Relaxed structures from a DFT study of Sn on Ir's site at the coherent twin boundary on (111) in Ir (Fm-3m)

They can include metastable forms and reference structures, such as a clean host or a free molecule. Learned potentials proposed many of the starting structures, and made any amorphous part.

A guest at one site (Ir191Sn), relaxed in r2SCAN:
192
Lattice="8.1569 -4.7094 0 0 9.4187 0 0 0 35.5277" pbc="T T T"
Ir 4.078 -2.355 -0.003
Ir 6.781 -2.326 -0.003
Sn 0 0 -0.003
Ir 2.753 0 -0.003
Ir 5.438 0 -0.003
Ir 6.781 2.326 -0.003
Ir 1.376 2.384 -0.003
Ir 4.078 2.355 -0.003
Ir 0 4.709 -0.003
Ir 2.719 4.709 -0.003
Ir 5.404 4.709 -0.003
Ir 1.376 7.035 -0.003
Ir 5.442 -3.142 2.219
Ir 4.081 -0.787 2.224
Ir 6.798 -0.781 2.224
Ir 2.715 1.567 2.219
Ir 5.434 1.568 2.224
Ir 1.359 3.928 2.224
Ir 4.075 3.922 2.224
Ir 0 6.284 2.219
Ir 2.722 6.278 2.224
Ir 1.381 -0.797 2.26
Ir 0 1.595 2.26
Ir 6.776 3.912 2.26
Ir 5.443 -1.57 4.447
Ir 4.076 0.781 4.447
Ir 6.795 0.789 4.447
Ir 2.714 3.139 4.447
Ir 1.362 5.498 4.447
Ir 4.081 5.49 4.447
Ir 6.797 -3.924 4.452
Ir 2.728 -1.575 4.466
Ir 1.36 0.785 4.452
Ir 5.429 3.134 4.466
Ir 0 3.15 4.466
Ir 0 7.848 4.452
Ir 4.077 -2.354 6.653
Ir 6.796 -2.355 6.662
Ir 0 0 6.656
Ir 2.719 0.001 6.662
Ir 5.438 0 6.658
Ir 1.36 2.354 6.662
Ir 4.08 2.355 6.653
Ir 6.798 2.354 6.662
Ir 0 4.708 6.653
Ir 2.719 4.709 6.658
Ir 5.438 4.71 6.662
Ir 1.359 7.063 6.662
Ir 5.439 -3.14 8.884
Ir 1.359 -0.785 8.886
Ir 4.079 -0.786 8.887
Ir 6.798 -0.784 8.887
Ir 0 1.57 8.886
Ir 2.718 1.569 8.884
Ir 5.437 1.57 8.887
Ir 1.359 3.925 8.887
Ir 4.078 3.924 8.887
Ir 6.797 3.924 8.886
Ir 0 6.28 8.884
Ir 2.72 6.279 8.887
Ir 4.079 -2.355 11.113
Ir 6.798 -2.354 11.114
Ir 0 0 11.114
Ir 2.719 -0.001 11.114
Ir 5.438 0 11.112
Ir 1.359 2.355 11.114
Ir 4.078 2.355 11.113
Ir 6.797 2.355 11.114
Ir 0 4.71 11.113
Ir 2.719 4.709 11.112
Ir 5.438 4.709 11.114
Ir 1.36 7.064 11.114
Ir 6.797 -3.924 13.32
Ir 2.719 -1.57 13.321
Ir 5.437 -1.57 13.32
Ir 1.36 0.785 13.32
Ir 4.079 0.785 13.32
Ir 6.798 0.784 13.32
Ir 0 3.14 13.321
Ir 2.719 3.14 13.32
Ir 5.437 3.139 13.321
Ir 1.359 5.494 13.32
Ir 4.078 5.495 13.32
Ir 0 7.849 13.32
Ir 5.438 -3.14 15.542
Ir 1.359 -0.785 15.542
Ir 4.078 -0.785 15.542
Ir 6.798 -0.785 15.542
Ir 0 1.57 15.542
Ir 2.719 1.57 15.542
Ir 5.438 1.57 15.542
Ir 1.359 3.925 15.542
Ir 4.079 3.924 15.542
Ir 6.797 3.924 15.542
Ir 0 6.28 15.542
Ir 2.719 6.279 15.542
Ir 4.078 -2.355 17.76
Ir 6.797 -2.355 17.76
Ir 0 0 17.76
Ir 2.719 0 17.76
Ir 5.438 0 17.76
Ir 1.36 2.355 17.76
Ir 4.078 2.355 17.76
Ir 6.797 2.355 17.76
Ir 0 4.709 17.76
Ir 2.719 4.709 17.76
Ir 5.438 4.709 17.76
Ir 1.36 7.064 17.76
Ir 6.797 -3.924 19.979
Ir 2.719 -1.57 19.979
Ir 5.438 -1.57 19.979
Ir 1.359 0.785 19.979
Ir 4.078 0.785 19.979
Ir 6.798 0.785 19.979
Ir 0 3.139 19.979
Ir 2.719 3.139 19.979
Ir 5.438 3.14 19.979
Ir 1.359 5.494 19.979
Ir 4.079 5.495 19.979
Ir 0 7.849 19.979
Ir 5.437 -3.139 22.199
Ir 1.36 -0.785 22.2
Ir 4.079 -0.785 22.201
Ir 6.798 -0.784 22.201
Ir 0 1.57 22.2
Ir 2.719 1.57 22.199
Ir 5.437 1.57 22.201
Ir 1.359 3.925 22.201
Ir 4.078 3.924 22.201
Ir 6.797 3.924 22.2
Ir 0 6.279 22.199
Ir 2.719 6.279 22.201
Ir 4.078 -2.355 24.408
Ir 6.797 -2.355 24.407
Ir 0 0 24.407
Ir 2.719 0.001 24.407
Ir 5.438 0 24.408
Ir 1.36 2.354 24.407
Ir 4.079 2.355 24.408
Ir 6.798 2.354 24.407
Ir 0 4.709 24.408
Ir 2.719 4.709 24.408
Ir 5.438 4.71 24.407
Ir 1.359 7.063 24.407
Ir 6.797 -3.924 26.635
Ir 2.718 -1.569 26.637
Ir 5.437 -1.57 26.633
Ir 1.359 0.785 26.635
Ir 4.079 0.786 26.633
Ir 6.798 0.784 26.633
Ir 0 3.139 26.637
Ir 2.72 3.139 26.633
Ir 5.439 3.14 26.637
Ir 1.359 5.494 26.633
Ir 4.078 5.495 26.633
Ir 0 7.849 26.635
Ir 4.08 -2.355 28.868
Ir 6.798 -2.354 28.859
Ir 0 0 28.865
Ir 2.719 -0.001 28.859
Ir 5.438 0 28.862
Ir 1.359 2.355 28.859
Ir 4.077 2.354 28.868
Ir 6.796 2.355 28.859
Ir 0 4.711 28.868
Ir 2.719 4.709 28.862
Ir 5.438 4.708 28.859
Ir 1.36 7.065 28.859
Ir 5.429 -3.134 31.055
Ir 1.36 -0.785 31.068
Ir 4.076 -0.781 31.074
Ir 6.795 -0.789 31.074
Ir 0 1.571 31.068
Ir 2.728 1.575 31.055
Ir 5.443 1.57 31.074
Ir 1.362 3.92 31.074
Ir 4.081 3.928 31.074
Ir 6.797 3.924 31.068
Ir 0 6.269 31.055
Ir 2.714 6.279 31.074
Ir 6.776 -3.912 33.261
Ir 2.715 -1.567 33.302
Ir 5.434 -1.568 33.297
Ir 1.381 0.797 33.261
Ir 4.081 0.787 33.297
Ir 6.798 0.781 33.297
Ir 0 3.135 33.302
Ir 2.722 3.141 33.297
Ir 5.442 3.142 33.302
Ir 1.359 5.49 33.297
Ir 4.075 5.497 33.297
Ir 0 7.824 33.261
